Relaxed structures from a DFT study of a neutral Sn atom on Si's site in clean Si(001)-2×1, with its top layer of Sb

They can include metastable forms and reference structures, such as a clean host or a free molecule. Learned potentials proposed many of the starting structures, and made any amorphous part.

A slab (H32Sb16Si207Sn), relaxed in r2SCAN+rVV10 with the first 64 atoms held:
256
Lattice="15.3748 0 0 0 15.3748 0 0 0 32.5" pbc="T T F"
H 1.133 1.922 6
H 2.711 1.922 6
H 4.977 1.922 6
H 6.554 1.922 6
H 8.82 1.922 6
H 10.398 1.922 6
H 12.664 1.922 6
H 14.242 1.922 6
H 1.133 5.766 6
H 2.711 5.766 6
H 4.977 5.766 6
H 6.554 5.766 6
H 8.82 5.766 6
H 10.398 5.766 6
H 12.664 5.766 6
H 14.242 5.766 6
H 1.133 9.609 6
H 2.711 9.609 6
H 4.977 9.609 6
H 6.554 9.609 6
H 8.82 9.609 6
H 10.398 9.609 6
H 12.664 9.609 6
H 14.242 9.609 6
H 1.133 13.453 6
H 2.711 13.453 6
H 4.977 13.453 6
H 6.554 13.453 6
H 8.82 13.453 6
H 10.398 13.453 6
H 12.664 13.453 6
H 14.242 13.453 6
Si 0 1.922 6.968
Si 3.844 1.922 6.968
Si 7.687 1.922 6.968
Si 11.531 1.922 6.968
Si 0 5.766 6.968
Si 3.844 5.766 6.968
Si 7.687 5.766 6.968
Si 11.531 5.766 6.968
Si 0 9.609 6.968
Si 3.844 9.609 6.968
Si 7.687 9.609 6.968
Si 11.531 9.609 6.968
Si 0 13.453 6.968
Si 3.844 13.453 6.968
Si 7.687 13.453 6.968
Si 11.531 13.453 6.968
Si 0 0 8.327
Si 3.844 0 8.327
Si 7.687 0 8.327
Si 11.531 0 8.327
Si 0 3.844 8.327
Si 3.844 3.844 8.327
Si 7.687 3.844 8.327
Si 11.531 3.844 8.327
Si 0 7.687 8.327
Si 3.844 7.687 8.327
Si 7.687 7.687 8.327
Si 11.531 7.687 8.327
Si 0 11.531 8.327
Si 3.844 11.531 8.327
Si 7.687 11.531 8.327
Si 11.531 11.531 8.327
Si 1.922 0 9.681
Si 5.766 0 9.687
Si 9.609 0 9.681
Si 13.453 0 9.687
Si 1.922 3.843 9.682
Si 5.766 3.844 9.687
Si 9.609 3.844 9.681
Si 13.453 3.843 9.687
Si 1.922 7.688 9.682
Si 5.766 7.687 9.687
Si 9.609 7.688 9.681
Si 13.453 7.688 9.687
Si 1.922 11.531 9.681
Si 5.766 11.531 9.687
Si 9.609 11.531 9.681
Si 13.453 11.531 9.687
Si 1.922 1.922 11.038
Si 5.766 1.922 11.048
Si 9.609 1.922 11.038
Si 13.452 1.922 11.049
Si 1.922 5.766 11.037
Si 5.766 5.766 11.048
Si 9.609 5.766 11.037
Si 13.452 5.766 11.048
Si 1.922 9.61 11.038
Si 5.766 9.609 11.048
Si 9.609 9.609 11.038
Si 13.453 9.61 11.049
Si 1.923 13.453 11.037
Si 5.766 13.453 11.047
Si 9.608 13.453 11.037
Si 13.451 13.453 11.047
Si 0.006 1.921 12.402
Si 3.838 1.922 12.402
Si 7.693 1.922 12.402
Si 11.524 1.922 12.402
Si 0.006 5.766 12.4
Si 3.838 5.766 12.401
Si 7.693 5.766 12.402
Si 11.524 5.766 12.401
Si 0.007 9.61 12.402
Si 3.839 9.61 12.402
Si 7.694 9.609 12.402
Si 11.524 9.61 12.402
Si 0.006 13.453 12.397
Si 3.839 13.453 12.402
Si 7.693 13.453 12.401
Si 11.522 13.453 12.401
Si 3.837 0 13.761
Si 7.697 -0.001 13.761
Si 11.519 -0.001 13.761
Si 0.009 3.844 13.759
Si 3.835 3.844 13.761
Si 7.697 3.844 13.761
Si 11.52 3.844 13.761
Si 0.009 7.687 13.759
Si 3.835 7.687 13.761
Si 7.697 7.687 13.761
Si 11.52 7.687 13.761
Si 0.01 11.535 13.758
Si 3.837 11.532 13.762
Si 7.697 11.532 13.761
Si 11.519 11.532 13.761
Si 0.01 15.371 13.758
Si 5.768 0 15.103
Si 9.607 0 15.143
Si 1.922 3.844 15.138
Si 5.766 3.844 15.101
Si 9.608 3.844 15.142
Si 13.453 3.844 15.097
Si 1.922 7.687 15.138
Si 5.766 7.687 15.101
Si 9.608 7.687 15.142
Si 13.452 7.687 15.097
Si 1.923 11.535 15.137
Si 5.768 11.532 15.103
Si 9.607 11.531 15.143
Si 13.453 11.535 15.095
Si 1.923 15.371 15.137
Si 13.452 15.371 15.096
Si 13.453 1.919 16.442
Si 13.451 5.766 16.449
Si 13.453 9.613 16.442
Si 1.919 1.918 16.5
Si 5.767 1.923 16.453
Si 9.606 1.923 16.51
Si 1.922 5.766 16.506
Si 5.766 5.766 16.453
Si 9.608 5.766 16.51
Si 1.919 9.613 16.5
Si 5.767 9.608 16.453
Si 9.606 9.608 16.51
Si 1.929 13.453 16.51
Si 5.77 13.453 16.457
Si 9.607 13.453 16.512
Si 13.452 13.453 16.451
Si 3.868 1.916 17.83
Si 7.656 1.927 17.847
Si 11.565 1.919 17.83
Si 15.342 1.918 17.83
Si 3.873 5.766 17.839
Si 7.656 5.766 17.843
Si 11.561 5.766 17.84
Si 15.343 5.766 17.835
Si 3.868 9.615 17.83
Si 7.656 9.604 17.847
Si 11.565 9.613 17.83
Si 15.342 9.613 17.83
Si 3.881 13.453 17.848
Si 7.659 13.453 17.849
Si 11.559 13.453 17.841
Si 15.348 13.453 17.833
Si 3.893 0.006 19.203
Si 7.647 0.005 19.206
Si 11.574 0.003 19.196
Si 3.876 3.834 19.187
Si 7.644 3.85 19.211
Si 11.576 3.836 19.19
Si 15.326 3.839 19.188
Si 3.876 7.697 19.187
Si 7.643 7.681 19.211
Si 11.576 7.695 19.189
Si 15.326 7.692 19.188
Si 3.893 11.526 19.203
Si 7.648 11.526 19.206
Si 11.575 11.528 19.196
Si 15.337 11.533 19.191
Si 15.336 15.373 19.191
Si 1.924 0 20.467
Si 9.613 0.01 20.475
Si 1.912 3.838 20.46
Si 9.62 3.838 20.471
Si 1.912 7.693 20.46
Si 9.619 7.693 20.47
Si 1.925 11.531 20.467
Si 9.614 11.521 20.475
Si 5.746 3.832 20.636
Si 13.452 3.84 20.637
Si 5.746 7.699 20.636
Si 13.452 7.691 20.637
Si 13.458 11.536 20.633
Si 13.458 15.37 20.632
Si 5.771 0.012 20.655
Si 5.772 11.519 20.655
Si 1.924 1.921 21.792
Si 9.616 1.929 21.816
Si 1.868 5.766 21.775
Si 9.688 5.766 21.774
Si 1.924 9.61 21.793
Si 9.617 9.602 21.815
Si 1.925 13.453 21.793
Si 9.618 13.453 21.784
Si 13.462 1.913 22.025
Si 5.619 5.765 21.99
Si 13.453 5.766 22.027
Si 13.462 9.618 22.025
Si 5.765 13.453 22.032
Si 13.457 13.453 22.032
Si 5.78 1.934 22.065
Si 5.78 9.597 22.065
Si 3.643 5.765 23.249
Si 7.804 13.453 23.232
Si 0.114 1.917 23.251
Si 3.729 1.924 23.26
Si 7.821 1.924 23.301
Si 11.442 1.913 23.257
Si 0.088 5.766 23.254
Si 11.451 5.765 23.268
Si 0.114 9.613 23.251
Si 3.729 9.607 23.26
Si 7.821 9.606 23.3
Si 11.441 9.618 23.258
Si 0.115 13.454 23.253
Si 3.733 13.452 23.256
Si 11.422 13.452 23.252
Sn 7.748 5.765 23.423
Sb 0.448 -0.001 24.938
Sb 3.396 0 24.94
Sb 0.42 3.841 24.933
Sb 3.366 3.846 24.938
Sb 0.421 7.69 24.935
Sb 3.367 7.684 24.937
Sb 0.447 11.532 24.937
Sb 3.395 11.531 24.941
Sb 11.085 11.538 24.94
Sb 8.136 11.563 24.928
Sb 8.136 15.342 24.93
Sb 11.086 15.368 24.939
Sb 11.201 3.829 24.952
Sb 11.2 7.702 24.952
Sb 8.273 3.663 25.161
Sb 8.272 7.867 25.16

A slab (H32Sb16Si207Sn), relaxed in r2SCAN+rVV10 with the first 64 atoms held:
256
Lattice="15.3748 0 0 0 15.3748 0 0 0 32.5" pbc="T T F"
H 1.133 1.922 6
H 2.711 1.922 6
H 4.977 1.922 6
H 6.554 1.922 6
H 8.82 1.922 6
H 10.398 1.922 6
H 12.664 1.922 6
H 14.242 1.922 6
H 1.133 5.766 6
H 2.711 5.766 6
H 4.977 5.766 6
H 6.554 5.766 6
H 8.82 5.766 6
H 10.398 5.766 6
H 12.664 5.766 6
H 14.242 5.766 6
H 1.133 9.609 6
H 2.711 9.609 6
H 4.977 9.609 6
H 6.554 9.609 6
H 8.82 9.609 6
H 10.398 9.609 6
H 12.664 9.609 6
H 14.242 9.609 6
H 1.133 13.453 6
H 2.711 13.453 6
H 4.977 13.453 6
H 6.554 13.453 6
H 8.82 13.453 6
H 10.398 13.453 6
H 12.664 13.453 6
H 14.242 13.453 6
Si 0 1.922 6.968
Si 3.844 1.922 6.968
Si 7.687 1.922 6.968
Si 11.531 1.922 6.968
Si 0 5.766 6.968
Si 3.844 5.766 6.968
Si 7.687 5.766 6.968
Si 11.531 5.766 6.968
Si 0 9.609 6.968
Si 3.844 9.609 6.968
Si 7.687 9.609 6.968
Si 11.531 9.609 6.968
Si 0 13.453 6.968
Si 3.844 13.453 6.968
Si 7.687 13.453 6.968
Si 11.531 13.453 6.968
Si 0 0 8.327
Si 3.844 0 8.327
Si 7.687 0 8.327
Si 11.531 0 8.327
Si 0 3.844 8.327
Si 3.844 3.844 8.327
Si 7.687 3.844 8.327
Si 11.531 3.844 8.327
Si 0 7.687 8.327
Si 3.844 7.687 8.327
Si 7.687 7.687 8.327
Si 11.531 7.687 8.327
Si 0 11.531 8.327
Si 3.844 11.531 8.327
Si 7.687 11.531 8.327
Si 11.531 11.531 8.327
Si 1.922 0 9.682
Si 5.766 0.001 9.687
Si 9.609 0 9.682
Si 13.453 0.002 9.686
Si 1.922 3.844 9.682
Si 5.766 3.844 9.687
Si 9.609 3.844 9.682
Si 13.453 3.844 9.687
Si 1.922 7.687 9.682
Si 5.766 7.687 9.687
Si 9.609 7.687 9.682
Si 13.453 7.687 9.687
Si 1.922 11.531 9.682
Si 5.766 11.531 9.687
Si 9.609 11.531 9.682
Si 13.453 11.53 9.686
Si 1.922 1.922 11.038
Si 5.766 1.922 11.048
Si 9.609 1.922 11.038
Si 13.453 1.923 11.049
Si 1.922 5.766 11.038
Si 5.766 5.766 11.048
Si 9.609 5.766 11.038
Si 13.453 5.766 11.048
Si 1.922 9.609 11.038
Si 5.766 9.609 11.048
Si 9.609 9.609 11.038
Si 13.453 9.609 11.049
Si 1.922 13.453 11.037
Si 5.766 13.453 11.046
Si 9.609 13.453 11.037
Si 13.453 13.453 11.043
Si 0.006 1.922 12.403
Si 3.838 1.922 12.402
Si 7.693 1.922 12.402
Si 11.525 1.922 12.403
Si 0.006 5.765 12.402
Si 3.838 5.766 12.402
Si 7.693 5.765 12.402
Si 11.525 5.766 12.402
Si 0.006 9.609 12.403
Si 3.838 9.609 12.402
Si 7.693 9.609 12.402
Si 11.525 9.609 12.403
Si 0.003 13.453 12.397
Si 3.839 13.453 12.4
Si 7.692 13.453 12.4
Si 11.528 13.453 12.397
Si 3.836 -0.001 13.76
Si 7.695 -0.001 13.76
Si 0.01 3.845 13.762
Si 3.835 3.844 13.762
Si 7.696 3.844 13.762
Si 11.521 3.845 13.762
Si 0.01 7.686 13.762
Si 3.835 7.687 13.762
Si 7.696 7.687 13.762
Si 11.521 7.686 13.762
Si 0.007 11.533 13.758
Si 3.836 11.532 13.76
Si 7.695 11.532 13.76
Si 11.524 11.534 13.758
Si 0.007 15.372 13.758
Si 11.524 15.372 13.758
Si 5.766 -0.001 15.103
Si 13.453 0.001 15.101
Si 1.923 3.844 15.141
Si 5.765 3.844 15.103
Si 9.608 3.844 15.141
Si 13.453 3.845 15.101
Si 1.923 7.687 15.141
Si 5.766 7.688 15.103
Si 9.608 7.687 15.141
Si 13.453 7.686 15.101
Si 1.921 11.536 15.133
Si 5.765 11.532 15.103
Si 9.611 11.536 15.133
Si 13.453 11.53 15.101
Si 1.92 15.37 15.133
Si 9.61 15.37 15.133
Si 1.917 1.915 16.497
Si 5.766 1.922 16.454
Si 9.614 1.915 16.497
Si 13.453 1.924 16.453
Si 1.926 5.766 16.512
Si 5.766 5.766 16.455
Si 9.605 5.766 16.512
Si 13.453 5.766 16.454
Si 1.917 9.617 16.497
Si 5.766 9.609 16.454
Si 9.614 9.617 16.497
Si 13.453 9.608 16.453
Si 1.927 13.453 16.507
Si 5.766 13.453 16.457
Si 9.604 13.453 16.507
Si 13.453 13.453 16.451
Si 3.862 1.913 17.829
Si 7.669 1.913 17.829
Si 11.558 1.922 17.837
Si 15.348 1.922 17.837
Si 3.878 5.766 17.847
Si 7.653 5.766 17.847
Si 11.559 5.766 17.84
Si 15.347 5.766 17.84
Si 3.862 9.618 17.829
Si 7.669 9.618 17.829
Si 11.558 9.609 17.837
Si 15.348 9.609 17.837
Si 3.875 13.453 17.848
Si 7.656 13.453 17.848
Si 11.557 13.453 17.833
Si 15.349 13.453 17.833
Si 3.888 0.003 19.207
Si 7.643 0.003 19.206
Si 3.872 3.828 19.188
Si 7.659 3.828 19.189
Si 11.567 3.844 19.199
Si 15.338 3.844 19.199
Si 3.872 7.703 19.189
Si 7.66 7.703 19.188
Si 11.568 7.688 19.199
Si 15.339 7.688 19.199
Si 3.888 11.528 19.206
Si 7.643 11.528 19.207
Si 11.569 11.533 19.192
Si 15.336 11.533 19.193
Si 11.57 15.373 19.193
Si 15.337 15.373 19.192
Si 1.921 0.002 20.473
Si 9.61 0.002 20.473
Si 1.921 3.847 20.486
Si 9.61 3.846 20.486
Si 1.921 7.685 20.486
Si 9.61 7.684 20.486
Si 1.921 11.529 20.473
Si 9.61 11.529 20.473
Si 5.765 3.732 20.587
Si 13.453 3.838 20.632
Si 13.453 7.693 20.632
Si 5.766 7.799 20.587
Si 13.453 11.539 20.627
Si 13.453 15.367 20.627
Si 5.765 11.54 20.661
Si 5.766 15.366 20.661
Si 1.917 1.922 21.806
Si 9.614 1.922 21.806
Si 1.885 5.766 21.826
Si 9.646 5.766 21.826
Si 1.917 9.609 21.806
Si 9.614 9.609 21.806
Si 1.921 13.453 21.795
Si 9.61 13.453 21.795
Si 13.453 1.908 22.016
Si 13.453 5.766 22.013
Si 13.453 9.623 22.016
Si 5.766 13.453 22.044
Si 13.453 13.453 22.03
Si 5.766 1.899 22.065
Si 5.766 9.632 22.065
Sn 5.766 5.766 22.152
Si 0.094 9.62 23.25
Si 0.094 1.912 23.25
Si 3.715 1.937 23.282
Si 7.816 1.937 23.282
Si 11.437 1.911 23.25
Si 0.065 5.765 23.263
Si 11.466 5.766 23.263
Si 3.715 9.594 23.282
Si 7.816 9.594 23.282
Si 11.437 9.619 23.25
Si 0.11 13.453 23.254
Si 3.729 13.453 23.258
Si 7.802 13.453 23.258
Si 11.421 13.454 23.254
Si 3.554 5.766 23.433
Si 7.977 5.765 23.433
Sb 0.327 3.83 24.946
Sb 11.207 3.83 24.945
Sb 0.324 7.702 24.945
Sb 11.205 7.702 24.946
Sb 0.441 11.534 24.941
Sb 3.389 11.536 24.944
Sb 8.145 11.536 24.945
Sb 11.093 11.534 24.94
Sb 0.438 15.372 24.941
Sb 3.386 15.37 24.945
Sb 8.142 15.37 24.944
Sb 11.09 15.372 24.941
Sb 3.267 3.795 25.035
Sb 8.267 3.794 25.035
Sb 3.264 7.737 25.035
Sb 8.265 7.736 25.035

A slab (H32Sb16Si207Sn), relaxed in r2SCAN+rVV10 with the first 64 atoms held:
256
Lattice="15.3748 0 0 0 15.3748 0 0 0 32.5" pbc="T T F"
H 1.133 1.922 6
H 2.711 1.922 6
H 4.977 1.922 6
H 6.554 1.922 6
H 8.82 1.922 6
H 10.398 1.922 6
H 12.664 1.922 6
H 14.242 1.922 6
H 1.133 5.766 6
H 2.711 5.766 6
H 4.977 5.766 6
H 6.554 5.766 6
H 8.82 5.766 6
H 10.398 5.766 6
H 12.664 5.766 6
H 14.242 5.766 6
H 1.133 9.609 6
H 2.711 9.609 6
H 4.977 9.609 6
H 6.554 9.609 6
H 8.82 9.609 6
H 10.398 9.609 6
H 12.664 9.609 6
H 14.242 9.609 6
H 1.133 13.453 6
H 2.711 13.453 6
H 4.977 13.453 6
H 6.554 13.453 6
H 8.82 13.453 6
H 10.398 13.453 6
H 12.664 13.453 6
H 14.242 13.453 6
Si 0 1.922 6.968
Si 3.844 1.922 6.968
Si 7.687 1.922 6.968
Si 11.531 1.922 6.968
Si 0 5.766 6.968
Si 3.844 5.766 6.968
Si 7.687 5.766 6.968
Si 11.531 5.766 6.968
Si 0 9.609 6.968
Si 3.844 9.609 6.968
Si 7.687 9.609 6.968
Si 11.531 9.609 6.968
Si 0 13.453 6.968
Si 3.844 13.453 6.968
Si 7.687 13.453 6.968
Si 11.531 13.453 6.968
Si 0 0 8.327
Si 3.844 0 8.327
Si 7.687 0 8.327
Si 11.531 0 8.327
Si 0 3.844 8.327
Si 3.844 3.844 8.327
Si 7.687 3.844 8.327
Si 11.531 3.844 8.327
Si 0 7.687 8.327
Si 3.844 7.687 8.327
Si 7.687 7.687 8.327
Si 11.531 7.687 8.327
Si 0 11.531 8.327
Si 3.844 11.531 8.327
Si 7.687 11.531 8.327
Si 11.531 11.531 8.327
Si 1.922 0.002 9.68
Si 5.765 0 9.688
Si 9.609 0.001 9.681
Si 13.453 0 9.688
Si 1.922 3.844 9.681
Si 5.765 3.844 9.688
Si 9.609 3.844 9.682
Si 13.453 3.844 9.688
Si 1.922 7.687 9.681
Si 5.765 7.687 9.688
Si 9.609 7.687 9.682
Si 13.453 7.687 9.688
Si 1.922 11.529 9.68
Si 5.765 11.531 9.688
Si 9.609 11.531 9.681
Si 13.453 11.531 9.688
Si 1.922 1.923 11.038
Si 5.765 1.922 11.049
Si 9.609 1.922 11.038
Si 13.453 1.922 11.049
Si 1.922 5.766 11.036
Si 5.765 5.766 11.049
Si 9.609 5.766 11.038
Si 13.453 5.766 11.049
Si 1.922 9.608 11.038
Si 5.765 9.609 11.049
Si 9.609 9.609 11.038
Si 13.453 9.609 11.049
Si 1.922 13.453 11.03
Si 5.765 13.453 11.048
Si 9.609 13.453 11.036
Si 13.454 13.453 11.048
Si 0.007 1.923 12.403
Si 3.837 1.923 12.403
Si 7.694 1.922 12.402
Si 11.525 1.922 12.402
Si 0.008 5.766 12.402
Si 3.836 5.766 12.401
Si 7.694 5.766 12.402
Si 11.525 5.766 12.402
Si 0.007 9.608 12.403
Si 3.837 9.609 12.403
Si 7.694 9.609 12.402
Si 11.525 9.609 12.402
Si 0.011 13.453 12.396
Si 3.832 13.453 12.396
Si 7.694 13.453 12.4
Si 11.524 13.453 12.4
Si 7.697 -0.001 13.76
Si 11.521 -0.001 13.76
Si 0.011 3.845 13.762
Si 3.833 3.845 13.762
Si 7.697 3.844 13.762
Si 11.522 3.844 13.762
Si 0.011 7.686 13.763
Si 3.833 7.686 13.762
Si 7.697 7.687 13.762
Si 11.522 7.687 13.762
Si 0.015 11.534 13.757
Si 3.829 11.534 13.757
Si 7.697 11.532 13.76
Si 11.521 11.532 13.76
Si 0.015 15.372 13.757
Si 3.829 15.372 13.757
Si 1.922 0.001 15.145
Si 9.609 -0.001 15.141
Si 1.922 3.845 15.145
Si 5.765 3.845 15.1
Si 9.609 3.843 15.142
Si 13.454 3.845 15.1
Si 1.922 7.686 15.145
Si 5.765 7.687 15.1
Si 9.609 7.688 15.142
Si 13.454 7.686 15.1
Si 1.922 11.53 15.145
Si 5.76 11.538 15.091
Si 9.609 11.532 15.141
Si 13.459 11.538 15.091
Si 5.76 15.368 15.091
Si 13.459 15.368 15.091
Si 5.755 1.913 16.437
Si 13.464 1.913 16.437
Si 5.755 9.618 16.437
Si 13.464 9.618 16.437
Si 1.922 1.924 16.515
Si 9.609 1.921 16.509
Si 1.922 5.766 16.516
Si 5.767 5.766 16.455
Si 9.609 5.766 16.51
Si 13.451 5.766 16.455
Si 1.922 9.607 16.515
Si 9.609 9.61 16.509
Si 1.922 13.453 16.513
Si 5.765 13.453 16.452
Si 9.609 13.453 16.511
Si 13.454 13.453 16.452
Si 3.877 1.923 17.842
Si 7.641 1.909 17.821
Si 11.578 1.91 17.821
Si 15.341 1.923 17.842
Si 3.877 5.765 17.846
Si 7.66 5.766 17.844
Si 11.558 5.765 17.844
Si 15.341 5.766 17.846
Si 3.877 9.608 17.843
Si 7.641 9.622 17.821
Si 11.578 9.622 17.821
Si 15.342 9.608 17.842
Si 3.875 13.453 17.843
Si 7.656 13.453 17.842
Si 11.563 13.453 17.842
Si 15.343 13.453 17.842
Si 3.887 0.001 19.201
Si 7.643 0.001 19.2
Si 11.575 0.001 19.2
Si 15.331 0.001 19.201
Si 3.894 3.845 19.207
Si 7.625 3.823 19.178
Si 11.595 3.823 19.179
Si 15.325 3.845 19.207
Si 3.894 7.687 19.207
Si 7.624 7.708 19.179
Si 11.594 7.708 19.178
Si 15.325 7.687 19.207
Si 3.888 11.53 19.202
Si 7.644 11.53 19.2
Si 11.575 11.53 19.2
Si 15.331 11.53 19.201
Si 9.61 3.71 20.386
Si 9.609 7.821 20.386
Si 1.922 0 20.471
Si 1.922 3.84 20.468
Si 1.922 7.691 20.468
Si 1.922 11.531 20.471
Si 9.61 11.545 20.473
Si 9.609 15.361 20.473
Si 5.766 0.001 20.647
Si 13.452 0.001 20.647
Si 5.767 11.53 20.647
Si 13.453 11.53 20.647
Si 5.772 3.846 20.662
Si 13.447 3.846 20.662
Si 5.772 7.685 20.662
Si 13.447 7.685 20.662
Si 1.922 1.921 21.798
Si 9.609 1.887 21.813
Si 1.922 5.765 21.785
Sn 9.609 5.765 21.839
Si 1.922 9.61 21.798
Si 9.609 9.644 21.813
Si 1.922 13.453 21.798
Si 9.609 13.453 21.793
Si 5.767 1.92 22.048
Si 13.451 1.92 22.048
Si 5.767 9.611 22.048
Si 13.451 9.611 22.048
Si 5.765 13.453 22.039
Si 13.453 13.453 22.039
Si 5.746 5.765 22.074
Si 13.473 5.766 22.074
Si 0.114 1.921 23.261
Si 3.729 1.921 23.261
Si 7.797 1.928 23.277
Si 11.421 1.929 23.276
Si 0.137 5.766 23.257
Si 3.707 5.765 23.256
Si 0.115 9.609 23.261
Si 3.729 9.61 23.261
Si 7.797 9.602 23.277
Si 11.421 9.602 23.277
Si 0.113 13.454 23.259
Si 3.731 13.452 23.259
Si 7.802 13.454 23.253
Si 11.417 13.452 23.253
Si 11.549 5.765 23.45
Si 7.669 5.767 23.45
Sb 0.449 -0.001 24.944
Sb 3.396 -0.001 24.943
Sb 0.448 3.844 24.942
Sb 3.393 3.844 24.943
Sb 0.451 7.687 24.943
Sb 3.396 7.687 24.942
Sb 0.447 11.532 24.943
Sb 3.394 11.532 24.944
Sb 8.133 11.539 24.943
Sb 11.082 11.539 24.943
Sb 8.136 15.366 24.944
Sb 11.085 15.366 24.943
Sb 8.118 3.791 25.037
Sb 11.097 3.791 25.037
Sb 8.121 7.74 25.038
Sb 11.1 7.74 25.037
